Relaxed structures: Cmcm Hf3AlN(021) on Fm-3m Au(100)

2 cells of Hf3AlN(021) on 8 of Au(100), with [100] along [01-3]; the film is strained by +0.5% and −2.7% in the plane and +0.9% along its normal. The learned potential PET-MAD placed the film on the substrate, for up to three pairs of terminations. DFT then relaxed up to 6 Å on each side of the interface, with the rest of the substrate held and the rest of the film rigid, and the same atoms of each slab alone.

The interface (12 Al, 48 Au, 36 Hf and 12 N atoms), relaxed in r2SCAN+rVV10:
108
Lattice="2.9074 5.8147 0 -8.722 5.8147 0 0 0 40.32" pbc="T T F"
Au -1.451 1.448 7.409
Au -4.358 4.355 7.409
Au -1.451 4.355 7.409
Au 1.456 4.355 7.409
Au -7.266 7.262 7.409
Au -4.358 7.262 7.409
Au -1.451 7.262 7.409
Au -4.358 10.17 7.409
Au -2.906 2.9 9.446
Au 0.001 2.9 9.446
Au -5.814 5.807 9.446
Au -2.906 5.807 9.446
Au 0.001 5.807 9.446
Au -5.814 8.715 9.446
Au -2.906 8.715 9.446
Au -5.814 11.622 9.446
Au -1.447 1.457 11.514
Au -4.354 4.364 11.514
Au -1.447 4.364 11.514
Au 1.46 4.364 11.514
Au -7.262 7.271 11.514
Au -4.354 7.271 11.514
Au -1.447 7.271 11.514
Au -4.354 10.179 11.514
Au -2.905 8.745 13.535
Au -2.862 2.92 13.562
Au 0.02 2.897 13.596
Au -8.701 5.813 13.573
Au -5.828 5.826 13.563
Au -2.909 5.805 13.554
Au 0.034 5.787 13.556
Au -5.831 8.754 13.552
Au -4.377 7.306 15.516
Au -1.431 7.288 15.492
Au -1.384 1.38 15.618
Au -4.393 4.381 15.621
Au -1.409 4.353 15.625
Au 1.507 4.344 15.72
Au -7.277 7.246 15.666
Au -4.38 10.223 15.676
Au -2.88 2.849 17.563
Au -2.937 5.956 17.564
Au -0.014 5.8 17.676
Au -5.729 8.598 17.675
Au -2.913 8.761 17.737
Au 0.03 2.842 17.817
Au -5.856 5.761 17.817
Au 2.721 5.532 18.417
Al -7.302 7.151 19.53
Hf -1.402 7.321 19.643
Hf -2.799 4.404 19.757
Hf -1.349 1.8 20.048
Hf -4.434 7.064 20.002
Al -5.903 9.396 20.048
Hf 0.214 4.62 20.122
Hf -6.064 4.257 20.169
N -4.351 5.181 21.157
N -2.855 8.073 21.161
Hf -5.882 11.282 22.044
Hf -7.371 8.337 22.132
Hf -4.1 3.226 22.248
Al -1.294 3.648 22.288
Hf -2.639 6.149 22.256
Al 0.184 6.575 22.266
Hf -4.306 8.731 22.743
Hf -5.732 5.827 22.781
N -7.692 6.672 23.539
N -6.231 9.615 23.53
Hf -0.911 1.739 24.32
Hf 0.54 4.656 24.302
Al -5.4 3.846 24.735
Al -3.941 6.765 24.739
Hf -2.587 4.328 24.901
Hf -1.133 7.236 24.901
Hf -6.55 7.93 24.977
Hf -5.096 10.837 24.977
N -2.328 2.413 25.944
N -0.875 5.32 25.944
Hf -5.372 5.613 26.911
Hf -3.918 8.521 26.911
Hf -0.613 3.405 26.984
Hf 0.841 6.313 26.984
Al -7.973 6.799 27.178
Al -6.519 9.706 27.178
Hf -3.763 3.078 27.554
Hf -2.309 5.985 27.554
N -5.667 3.938 28.361
N -4.213 6.845 28.361
Hf -6.13 7.726 29.103
Hf -4.676 10.633 29.103
Al -1.922 4.043 29.544
Al -0.468 6.95 29.544
Hf -0.558 1.597 29.715
Hf 0.896 4.505 29.715
Hf -4.552 5.186 29.801
Hf -3.098 8.093 29.801
N 1.2 2.557 30.684
N 2.653 5.465 30.684
Hf -7.263 6.443 31.719
Hf -5.81 9.35 31.719
Hf -3.226 2.919 31.919
Hf -1.772 5.826 31.919
Al -5.926 3.986 32.104
Al -4.473 6.893 32.104
Hf -0.129 3.206 32.392
Hf 1.325 6.113 32.392
N -1.874 4.065 32.904
N -0.42 6.972 32.904

The strained slab of Cmcm Hf3AlN(021) alone (12 Al, 36 Hf and 12 N atoms), relaxed in r2SCAN+rVV10:
60
Lattice="2.9074 5.8147 0 -8.722 5.8147 0 0 0 26.88" pbc="T T F"
Hf -2.845 4.435 6.789
Hf -1.391 7.342 6.79
Al -7.274 6.59 7.02
Al -5.82 9.497 7.02
Hf -5.924 4.133 7.323
Hf -4.47 7.04 7.323
Hf -1.314 1.886 7.373
Hf 0.139 4.792 7.373
N -4.245 5.12 8.353
N -2.792 8.027 8.353
Hf -7.371 8.362 9.228
Hf -5.917 11.269 9.228
Hf -4.04 3.218 9.44
Hf -2.586 6.125 9.44
Al -1.257 3.688 9.512
Al 0.196 6.595 9.512
Hf -5.733 5.813 9.919
Hf -4.279 8.72 9.919
N -7.663 6.684 10.691
N -6.209 9.592 10.691
Hf -0.883 1.743 11.487
Hf 0.571 4.65 11.487
Al -5.382 3.85 11.905
Al -3.928 6.757 11.905
Hf -2.567 4.328 12.076
Hf -1.113 7.235 12.076
Hf -6.53 7.929 12.152
Hf -5.076 10.836 12.152
N -2.308 2.412 13.12
N -0.855 5.32 13.12
Hf -5.352 5.613 14.086
Hf -3.898 8.52 14.086
Hf -0.593 3.405 14.159
Hf 0.861 6.312 14.159
Al -7.952 6.798 14.353
Al -6.499 9.705 14.353
Hf -3.743 3.077 14.729
Hf -2.289 5.984 14.729
N -5.647 3.937 15.536
N -4.193 6.844 15.536
Hf -6.11 7.725 16.278
Hf -4.656 10.632 16.278
Al -1.902 4.042 16.719
Al -0.448 6.95 16.719
Hf -0.538 1.597 16.89
Hf 0.916 4.504 16.89
Hf -4.532 5.185 16.976
Hf -3.078 8.092 16.976
N 1.22 2.556 17.859
N 2.673 5.464 17.859
Hf -7.243 6.442 18.894
Hf -5.79 9.35 18.894
Hf -3.206 2.918 19.094
Hf -1.752 5.826 19.094
Al -5.906 3.985 19.279
Al -4.452 6.892 19.279
Hf -0.109 3.205 19.567
Hf 1.345 6.112 19.567
N -1.854 4.064 20.079
N -0.4 6.972 20.079

The interface (12 Al, 48 Au, 36 Hf and 12 N atoms), relaxed in r2SCAN+rVV10:
108
Lattice="2.9074 5.8147 0 -8.722 5.8147 0 0 0 38.4" pbc="T T F"
Au -1.451 1.448 6.639
Au -4.358 4.355 6.639
Au -1.451 4.355 6.639
Au 1.456 4.355 6.639
Au -7.266 7.262 6.639
Au -4.358 7.262 6.639
Au -1.451 7.262 6.639
Au -4.358 10.17 6.639
Au -2.906 2.9 8.676
Au 0.001 2.9 8.676
Au -5.814 5.807 8.676
Au -2.906 5.807 8.676
Au 0.001 5.807 8.676
Au -5.814 8.715 8.676
Au -2.906 8.715 8.676
Au -5.814 11.622 8.676
Au -1.447 1.457 10.744
Au -4.354 4.364 10.744
Au -1.447 4.364 10.744
Au 1.46 4.364 10.744
Au -7.262 7.271 10.744
Au -4.354 7.271 10.744
Au -1.447 7.271 10.744
Au -4.354 10.179 10.744
Au -0.013 0.047 12.784
Au -2.895 2.881 12.836
Au -0.056 2.969 12.789
Au -5.808 5.833 12.792
Au -2.875 5.787 12.794
Au 0.001 5.847 12.8
Au -5.836 8.718 12.753
Au -2.861 8.689 12.785
Au -4.404 10.155 14.69
Au -4.295 4.356 14.812
Au 1.437 4.446 14.821
Au -4.33 7.242 14.81
Au -7.403 7.426 14.793
Au -1.428 4.259 14.944
Au -1.369 7.163 14.92
Au -1.475 1.477 15.047
Au -6.032 5.907 16.599
Au -2.84 8.666 16.647
Au -5.795 8.888 16.87
Au -2.791 5.464 16.978
Au 0.032 5.642 17.038
Au 0.107 2.804 17.246
Au 2.819 5.831 17.157
Au -2.877 2.567 17.671
N -3.889 6.43 18.657
N -2.482 9.357 18.673
Al -1.323 4.041 19.039
Hf -5.669 7.275 19.016
Hf -4.239 10.243 18.952
Al 0.022 6.462 19.409
Hf 1.474 4.115 19.474
Hf -0.109 1.282 19.635
Hf -3.997 4.671 19.64
Hf -2.512 7.574 19.614
N -7.088 8.024 20.583
N -5.609 10.921 20.592
Hf -2.724 2.446 21.537
Hf -1.309 5.309 21.577
Hf -6.769 6.042 21.619
Hf -5.312 8.967 21.612
Al -3.964 6.53 21.885
Al -2.508 9.414 21.888
Hf 0.309 2.825 22.245
Hf 1.724 5.723 22.218
N -1.633 3.673 23.021
N -0.191 6.607 23.003
Hf -3.554 4.559 23.807
Hf -2.1 7.466 23.807
Al -8.064 6.653 24.18
Al -6.61 9.56 24.18
Hf -5.245 7.139 24.375
Hf -3.791 10.046 24.375
Hf -1.94 2.018 24.451
Hf -0.486 4.926 24.451
N -4.986 5.223 25.419
N -3.533 8.131 25.419
Hf 0.692 2.609 26.385
Hf 2.146 5.516 26.385
Hf -4.725 3.308 26.458
Hf -3.271 6.216 26.458
Al -1.909 3.794 26.652
Al -0.455 6.702 26.652
Hf -6.409 5.889 27.047
Hf -4.956 8.796 27.047
N 0.384 0.943 27.838
N 1.837 3.851 27.838
Hf -1.53 1.818 28.635
Hf -0.077 4.725 28.635
Al -4.565 6.842 29.003
Al -3.111 9.749 29.003
Hf -3.218 4.405 29.104
Hf -1.764 7.312 29.104
Hf -7.193 7.994 29.292
Hf -5.739 10.901 29.292
N -3.013 2.507 30.163
N -1.559 5.415 30.163
Hf -5.969 5.737 31.171
Hf -4.515 8.645 31.171
Hf -1.337 3.507 31.269
Hf 0.117 6.414 31.269
Al 0.043 1.037 31.573
Al 1.497 3.944 31.573
Hf -4.415 3.189 31.743
Hf -2.961 6.096 31.743

The strained slab of Cmcm Hf3AlN(021) alone (12 Al, 36 Hf and 12 N atoms), relaxed in r2SCAN+rVV10:
60
Lattice="2.9074 5.8147 0 -8.722 5.8147 0 0 0 26.88" pbc="T T F"
N -3.997 6.524 6.83
N -2.543 9.432 6.83
Hf -5.752 7.365 7.341
Hf -4.299 10.273 7.341
Al -1.367 3.643 7.615
Al 0.087 6.551 7.615
Hf -4.091 4.761 7.82
Hf -2.638 7.668 7.82
Hf -0.065 1.213 7.996
Hf 1.388 4.12 7.996
N -7.081 8.006 8.995
N -5.627 10.914 8.995
Hf -2.79 2.468 9.86
Hf -1.336 5.375 9.86
Hf -6.779 6.06 9.999
Hf -5.325 8.967 9.999
Al -5.429 3.627 10.171
Al -3.975 6.534 10.171
Hf 0.241 2.844 10.593
Hf 1.694 5.751 10.593
N -1.695 3.729 11.329
N -0.241 6.636 11.329
Hf -3.593 4.588 12.143
Hf -2.14 7.495 12.143
Al -8.103 6.682 12.516
Al -6.65 9.589 12.516
Hf -5.284 7.168 12.711
Hf -3.83 10.075 12.711
Hf -1.979 2.047 12.787
Hf -0.525 4.955 12.787
N -5.026 5.252 13.755
N -3.572 8.16 13.755
Hf 0.653 2.638 14.721
Hf 2.107 5.545 14.721
Hf -4.764 3.337 14.794
Hf -3.31 6.245 14.794
Al -1.948 3.823 14.988
Al -0.494 6.731 14.988
Hf -6.448 5.918 15.383
Hf -4.995 8.825 15.383
N 0.345 0.972 16.174
N 1.798 3.88 16.174
Hf -1.569 1.847 16.971
Hf -0.116 4.754 16.971
Al -4.604 6.871 17.339
Al -3.15 9.778 17.339
Hf -3.257 4.434 17.44
Hf -1.803 7.341 17.44
Hf -7.232 8.023 17.628
Hf -5.778 10.93 17.628
N -3.052 2.536 18.499
N -1.598 5.444 18.499
Hf -6.008 5.766 19.507
Hf -4.554 8.674 19.507
Hf -1.376 3.536 19.605
Hf 0.078 6.443 19.605
Al 0.004 1.066 19.909
Al 1.458 3.973 19.909
Hf -4.454 3.217 20.079
Hf -3 6.125 20.079

The interface (12 Al, 48 Au, 36 Hf and 12 N atoms), relaxed in r2SCAN+rVV10:
108
Lattice="2.9074 5.8147 0 -8.722 5.8147 0 0 0 38.4" pbc="T T F"
Au -1.451 1.448 6.698
Au -4.358 4.355 6.698
Au -1.451 4.355 6.698
Au 1.456 4.355 6.698
Au -7.266 7.262 6.698
Au -4.358 7.262 6.698
Au -1.451 7.262 6.698
Au -4.358 10.17 6.698
Au -2.906 2.9 8.735
Au 0.001 2.9 8.735
Au -5.814 5.807 8.735
Au -2.906 5.807 8.735
Au 0.001 5.807 8.735
Au -5.814 8.715 8.735
Au -2.906 8.715 8.735
Au -5.814 11.622 8.735
Au -1.447 1.457 10.803
Au -4.354 4.364 10.803
Au -1.447 4.364 10.803
Au 1.46 4.364 10.803
Au -7.262 7.271 10.803
Au -4.354 7.271 10.803
Au -1.447 7.271 10.803
Au -4.354 10.179 10.803
Au -2.916 2.927 12.846
Au -5.801 5.814 12.832
Au -2.901 5.812 12.85
Au 2.893 5.793 12.845
Au -2.92 8.753 12.845
Au -0.005 2.933 12.863
Au -0.031 5.772 12.862
Au -5.823 8.751 12.852
Au -1.505 1.419 14.789
Au -7.255 7.231 14.812
Au -1.492 7.298 14.824
Au -4.317 4.42 14.903
Au -4.407 7.354 14.881
Au 1.435 4.332 15.022
Au -4.376 10.188 14.961
Au -1.486 4.303 15.066
Au -0.013 2.533 16.849
Au -0.073 6.038 16.894
Au -2.748 8.826 16.921
Au -5.919 5.915 17.025
Au -3.063 6.019 16.973
Au -5.858 8.665 17.24
Au -5.764 11.388 17.206
Au -2.608 3.386 17.691
Al -1.237 7.565 18.855
Hf -1.449 1.147 19.034
Hf -0.025 4.145 19.003
Hf -5.067 4.513 19.167
Hf -4.058 7.602 19.195
Al -2.457 5.331 19.391
Hf -7.152 7.328 19.438
Hf -5.731 10.129 19.676
N -3.787 9.55 20.247
N -0.35 2.406 20.384
N 1.137 5.282 20.432
N -5.494 6.339 20.392
Hf -2.337 3.203 21.188
Hf -0.726 6.154 21.331
Al -6.767 5.336 21.529
Al -5.409 8.087 21.649
Hf 0.858 3.545 21.848
Hf -3.922 5.779 21.836
Hf -2.499 8.656 21.826
Hf -0.589 0.685 21.874
N -3.655 3.845 22.894
N -2.209 6.759 22.908
Hf -6.717 7.05 23.838
Hf -5.263 9.957 23.838
Hf -1.958 4.842 23.911
Hf -0.504 7.749 23.911
Al -0.595 2.421 24.105
Al 0.858 5.328 24.105
Hf -5.108 4.514 24.481
Hf -3.654 7.421 24.481
N -7.025 5.394 25.278
N -5.571 8.302 25.278
Hf -0.216 0.461 26.072
Hf 1.238 3.369 26.072
Al -3.272 5.463 26.445
Al -1.819 8.37 26.445
Hf -1.907 3.041 26.64
Hf -0.453 5.949 26.64
Hf -5.86 6.633 26.704
Hf -4.407 9.541 26.704
N -1.649 1.124 27.674
N -0.195 4.032 27.674
Hf -4.702 4.332 28.636
Hf -3.248 7.239 28.636
Hf 0.052 2.127 28.777
Hf 1.506 5.034 28.777
Al -7.322 5.524 28.849
Al -5.869 8.431 28.849
Hf -1.64 4.703 29.256
Hf -0.187 7.61 29.256
N -3.537 5.565 30.049
N -2.083 8.472 30.049
Hf -5.469 6.457 30.834
Hf -4.015 9.364 30.834
Hf 0.116 0.287 31.374
Al -1.303 2.764 31.366
Hf 1.569 3.195 31.374
Al 0.151 5.671 31.366
Hf -3.924 3.943 31.5
Hf -2.47 6.85 31.5

The strained slab of Cmcm Hf3AlN(021) alone (12 Al, 36 Hf and 12 N atoms), relaxed in r2SCAN+rVV10:
60
Lattice="2.9074 5.8147 0 -8.722 5.8147 0 0 0 26.88" pbc="T T F"
N -5.667 6.602 6.903
N -4.214 9.509 6.903
Hf -5.462 4.678 7.476
Hf -4.009 7.586 7.476
Hf -1.433 1.066 7.612
Hf 0.02 3.974 7.612
Al -2.566 5.104 7.73
Al -1.113 8.009 7.73
Hf -7.144 7.261 8.111
Hf -5.69 10.169 8.111
N -0.363 2.348 9
N 1.091 5.255 9.001
Hf -2.259 3.207 9.819
Hf -0.805 6.114 9.82
Al -6.761 5.305 10.132
Al -5.307 8.212 10.132
Hf -3.924 5.781 10.334
Hf -2.47 8.688 10.334
Hf -0.652 0.665 10.43
Hf 0.802 3.573 10.43
N -3.692 3.875 11.39
N -2.239 6.782 11.39
Hf -1.969 4.862 12.428
Hf -6.728 7.07 12.355
Hf -0.516 7.769 12.428
Hf -5.275 9.977 12.355
Al -0.607 2.441 12.622
Al 0.847 5.348 12.622
Hf -5.119 4.534 12.998
Hf -3.666 7.441 12.998
N -7.036 5.414 13.794
N -5.582 8.322 13.794
Hf -0.227 0.481 14.588
Hf 1.226 3.389 14.588
Al -3.284 5.483 14.962
Al -1.83 8.39 14.962
Hf -1.918 3.061 15.157
Hf -0.464 5.969 15.157
Hf -5.872 6.653 15.22
Hf -4.418 9.561 15.22
N -1.66 1.144 16.191
N -0.206 4.052 16.191
Hf -4.713 4.352 17.153
Hf -3.26 7.259 17.153
Hf 0.041 2.147 17.294
Hf 1.494 5.054 17.294
Al -7.334 5.544 17.366
Al -5.88 8.451 17.366
Hf -1.652 4.723 17.773
Hf -0.198 7.63 17.773
N -3.548 5.585 18.566
N -2.094 8.492 18.566
Hf -5.48 6.477 19.351
Hf -4.026 9.384 19.351
Hf 0.104 0.307 19.891
Al -1.315 2.784 19.883
Hf 1.558 3.215 19.891
Al 0.139 5.691 19.883
Hf -3.935 3.963 20.016
Hf -2.482 6.87 20.016
